Relaxed point defects in K3BiO (Cm)

Each is one defect in a periodic cell, named by the atoms that it adds and removes. Nearby atoms may have rearranged, and its site needn't be the most stable one. Unless it was free, the lattice is the bulk crystal's, which may come from another functional.

One interstitial H atom (Bi12HK36O12, atomic moments summing to 0.5 μB), loosely relaxed in r2SCAN+rVV10:
61
Lattice="3.6895 0 10.0135 -8.4474 -9.1067 5.0299 8.4474 -9.1067 -5.0299" pbc="T T T"
K 3.179 -12.314 -1.421
K 3.252 -5.879 -1.428
O 5.284 -10.632 -1.184
O 5.283 -7.603 -1.162
K 7.79 -9.148 -1.127
Bi 4.495 -9.123 -0.003
K 1.438 -15.519 0.98
K 6.57 -11.832 0.999
K 1.427 -2.671 1.006
K 6.508 -6.43 1.135
O 5.955 -9.141 1.436
K 1.172 -9.1 1.577
K 2.843 -5.692 2.283
K 2.984 -12.517 2.354
K -2.169 -3.41 2.369
K -1.903 -14.853 2.586
K 7.961 -9.191 2.935
K -2.405 -9.073 2.995
K 5.044 -3.318 3.546
K -0.104 -12.25 3.583
H 5.085 -6.18 3.602
K -0.147 -5.887 3.599
O 2.018 -10.604 3.81
K 4.489 -9.032 3.847
O 1.926 -7.585 3.819
K -5.801 -9.125 3.888
Bi 1.624 -15.188 4.939
Bi -3.483 -12.09 4.939
Bi 6.804 -12.129 4.938
Bi 11.48 -9.099 4.924
Bi 6.929 -6.128 4.946
Bi 1.18 -9.117 4.98
Bi -3.499 -6.09 4.958
Bi 1.641 -2.991 4.96
K 3.314 -6.399 5.916
K 3.296 -11.799 6.008
O 2.622 -9.085 6.437
O -7.705 -9.095 6.469
K -2.138 -9.112 6.598
K 8.22 -9.13 6.611
K 4.87 -14.818 7.341
K -0.262 -12.478 7.357
K -0.311 -5.702 7.377
K 4.843 -3.399 7.366
K -5.726 -9.088 8.017
K 4.607 -9.108 7.978
K 1.792 -14.997 8.59
K -3.428 -5.908 8.606
K 1.745 -3.217 8.605
O 3.872 -16.711 8.79
O -1.33 -10.656 8.848
O -1.314 -7.606 8.824
O 3.852 -1.519 8.807
K 1.199 -9.083 8.888
Bi 3.512 -12.111 9.939
Bi 3.5 -6.092 9.92
Bi -2.118 -9.12 9.986
K -0.021 -6.407 11.016
K 0.013 -11.805 11.057
O -0.69 -9.111 11.456
K -5.403 -9.104 11.604

One interstitial H atom (Bi24HK72O24, charge +1), loosely relaxed in r2SCAN+rVV10:
121
Lattice="-8.8355 9.1067 -10.002 -8.8355 -9.1067 -10.002 -11.7488 9.1067 10.0482" pbc="T T T"
O -16.914 0.009 -18.591
Bi -16.023 3.022 -15.072
K -19.548 2.699 -13.989
K -14.641 0.004 -13.434
K -12.844 3.41 -12.662
K -12.841 -3.36 -12.613
K -17.977 5.71 -12.639
K -18.234 0.004 -12.002
K -21.094 5.9 -11.472
K -10.774 -5.893 -11.397
K -15.952 3.201 -11.415
K -10.786 5.885 -11.415
O -13.846 -1.502 -11.182
O -13.83 1.527 -11.199
O -18.997 7.589 -11.181
K -11.329 0.016 -11.125
Bi -9.027 -3.01 -10.099
Bi -9.016 3.027 -10.062
Bi -14.174 6.074 -10.056
Bi -14.644 0.022 -10.04
Bi -19.342 3.026 -10.034
Bi -24.436 6.081 -10.033
K -12.546 -2.682 -8.979
K -12.536 2.707 -8.999
K -17.671 6.416 -8.998
O -13.224 0.018 -8.564
O -18.373 9.105 -8.557
K -17.918 0.003 -8.424
K -7.658 -0.009 -8.443
K -23.118 9.148 -8.409
K -12.793 9.099 -8.425
K -21.187 5.911 -7.802
K -10.983 -5.699 -7.628
K -16.065 3.396 -7.64
K -10.995 5.692 -7.634
K -11.241 0.017 -7.021
K -26.687 9.133 -6.98
K -16.385 9.107 -7.017
K -8.96 -3.2 -6.424
K -19.183 3.191 -6.421
K -8.946 3.199 -6.41
K -14.103 5.913 -6.402
K -24.417 5.956 -6.432
K -24.38 12.32 -6.395
K -14.095 12.305 -6.444
O -17.14 -1.508 -6.171
O -6.841 -1.52 -6.208
O -17.112 1.521 -6.186
O -6.813 1.515 -6.202
O -11.989 7.589 -6.184
O -22.275 10.615 -6.174
O -11.996 10.622 -6.188
K -14.62 0.004 -6.115
O -22.274 7.563 -6.143
K -19.76 9.136 -6.093
K -9.49 9.103 -6.129
Bi -12.337 -3.017 -5.083
Bi -7.635 0.001 -5.054
Bi -22.555 3.026 -5.058
Bi -12.325 3.032 -5.056
Bi -17.508 6.081 -5.067
Bi -7.153 6.076 -5.064
Bi -17.472 12.116 -5.055
Bi -17.941 0.017 -5.032
Bi -23.083 9.104 -5.014
Bi -12.794 9.105 -5.033
K -15.857 -2.692 -3.971
K -5.567 -2.713 -4.005
K -15.841 2.697 -3.977
K -5.608 2.701 -3.969
K -10.7 6.417 -3.984
K -21.009 11.818 -3.967
K -20.958 6.479 -3.897
O -6.21 -0.002 -3.581
O -11.369 9.111 -3.561
O -16.537 0.005 -3.542
O -21.667 9.126 -3.533
K -10.953 0.007 -3.431
K -16.102 9.092 -3.427
K -14.297 12.49 -2.677
K -9.17 3.429 -2.629
K -14.278 5.694 -2.633
K -19.422 14.786 -2.584
K -19.31 3.394 -2.525
K -4.264 -0.082 -1.986
K -14.535 0.006 -2.015
K -19.681 9.168 -1.981
K -12.26 3.204 -1.398
K -17.395 5.936 -1.398
K -7.113 5.909 -1.409
K -17.382 12.314 -1.4
O -20.457 1.503 -1.189
O -10.146 1.518 -1.184
O -15.283 7.591 -1.181
O -15.295 10.614 -1.19
O -20.436 16.693 -1.16
K -17.928 -0.012 -1.089
K -7.649 0.004 -1.133
K -12.788 9.094 -1.133
Bi -0.669 -0.006 -0.06
Bi -15.656 3.029 -0.055
Bi -5.318 3.009 -0.106
Bi -10.959 0.006 -0.032
Bi -10.5 6.099 -0.037
Bi -16.102 9.103 -0.031
K -8.852 2.7 1.014
K -14.049 6.378 1.01
K -14.018 11.799 0.953
K -19.175 2.69 1.058
K -19.159 15.528 1.057
O -14.691 9.118 1.458
K -17.651 12.519 2.339
K -12.426 3.414 2.386
K -17.624 5.678 2.377
K -7.283 5.718 2.384
K -12.616 8.989 2.865
K -10.384 5.884 3.622
K -16.096 9.048 3.894
Bi -13.79 6.11 4.964
H -14.587 10.903 6.005
K -12.367 9.049 6.604

One interstitial H atom (Bi24HK72O24, charge -1), relaxed in r2SCAN+rVV10:
121
Lattice="-8.8355 9.1067 -10.002 -8.8355 -9.1067 -10.002 -11.7488 9.1067 10.0482" pbc="T T T"
O -16.92 0.012 -18.57
Bi -15.996 3.01 -15.012
K -19.522 2.711 -13.956
K -14.587 -0.041 -13.459
K -12.821 -3.474 -12.815
K -12.912 3.386 -12.645
K -17.872 5.626 -12.526
K -18.211 0.032 -11.955
K -21.068 5.95 -11.453
K -10.781 -5.881 -11.427
O -13.651 -1.602 -11.355
K -10.803 5.863 -11.424
O -13.761 1.409 -11.282
K -11.31 -0.036 -11.157
O -18.939 7.603 -11.186
K -15.894 3.067 -11.067
Bi -8.926 -3.04 -10.069
Bi -14.569 -0.121 -10.124
Bi -9.017 3.013 -10.079
Bi -14.167 6.14 -10.061
Bi -19.444 3.073 -10.048
Bi -24.479 6.12 -10.049
K -12.465 -2.769 -9.145
K -12.755 2.588 -8.955
K -17.693 6.432 -8.972
H -15.367 1.652 -8.751
O -13.091 -0.193 -8.694
O -18.341 9.127 -8.558
K -7.637 -0.004 -8.449
K -17.704 0.264 -8.395
K -23.057 9.137 -8.422
K -12.791 9.118 -8.41
K -21.303 5.731 -7.698
K -10.971 -5.682 -7.598
K -11.01 5.667 -7.642
K -16.252 3.559 -7.418
K -11.239 -0.095 -7.043
K -26.676 9.131 -6.981
K -16.349 9.131 -7.025
K -8.913 -3.211 -6.396
K -14.684 0.206 -6.373
K -8.972 3.172 -6.448
K -19.336 3.274 -6.371
K -24.383 5.933 -6.431
K -14.075 5.914 -6.394
K -24.355 12.321 -6.384
K -14.089 12.339 -6.42
O -6.811 -1.519 -6.204
O -17.087 -1.409 -6.196
O -6.833 1.51 -6.208
O -22.261 7.602 -6.19
O -11.979 7.598 -6.172
O -22.246 10.635 -6.18
O -11.982 10.63 -6.17
K -19.745 9.128 -6.103
K -9.475 9.109 -6.103
O -17.297 1.63 -5.985
Bi -12.307 -3.02 -5.07
Bi -7.629 -0.009 -5.054
Bi -7.195 6.063 -5.115
Bi -17.458 12.161 -5.06
Bi -17.996 -0.014 -4.962
Bi -22.646 3.018 -5.038
Bi -12.33 3.015 -5.021
Bi -17.469 6.162 -5.008
Bi -23.055 9.119 -5.028
Bi -12.776 9.115 -5.01
K -5.543 -2.695 -3.987
K -15.801 -2.634 -4.025
K -5.568 2.682 -4.006
K -20.986 6.421 -3.972
K -10.681 6.419 -3.971
K -20.991 11.819 -3.951
K -15.879 2.674 -3.882
O -6.205 0.002 -3.58
O -21.615 9.11 -3.573
O -16.599 -0.001 -3.463
O -11.341 9.115 -3.546
K -10.93 -0.007 -3.439
K -16.077 9.148 -3.407
K -19.406 3.385 -2.609
K -9.123 3.432 -2.635
K -14.246 5.709 -2.623
K -14.245 12.537 -2.586
K -19.423 14.85 -2.614
K -14.537 0.004 -2.03
K -4.227 0.006 -2.022
K -19.652 9.103 -2.005
K -7.026 5.935 -1.46
K -12.225 3.207 -1.382
K -17.356 5.913 -1.392
K -17.389 12.335 -1.408
O -20.45 1.518 -1.153
O -10.112 1.528 -1.19
O -15.258 7.602 -1.175
O -15.297 10.633 -1.167
K -7.615 0.015 -1.129
K -12.764 9.132 -1.095
O -20.474 16.701 -1.14
K -17.949 -0.013 -1.045
Bi -5.324 3 -0.074
Bi -10.92 0.013 -0.04
Bi -0.68 0.013 -0.036
Bi -15.616 3.023 -0.026
Bi -10.455 6.126 -0.048
Bi -16.08 9.102 -0.015
K -8.83 2.734 1.022
K -13.981 6.418 1.039
K -14.055 11.821 1.05
K -19.159 2.703 1.057
K -19.18 15.516 1.063
O -14.651 9.108 1.454
K -7.219 5.844 2.318
K -12.397 3.442 2.411
K -17.564 5.694 2.396
K -17.605 12.526 2.4
K -12.592 9.122 2.92
K -10.341 5.969 3.57
K -16.048 9.106 3.904
Bi -13.759 6.103 4.955
K -12.458 9.105 6.609
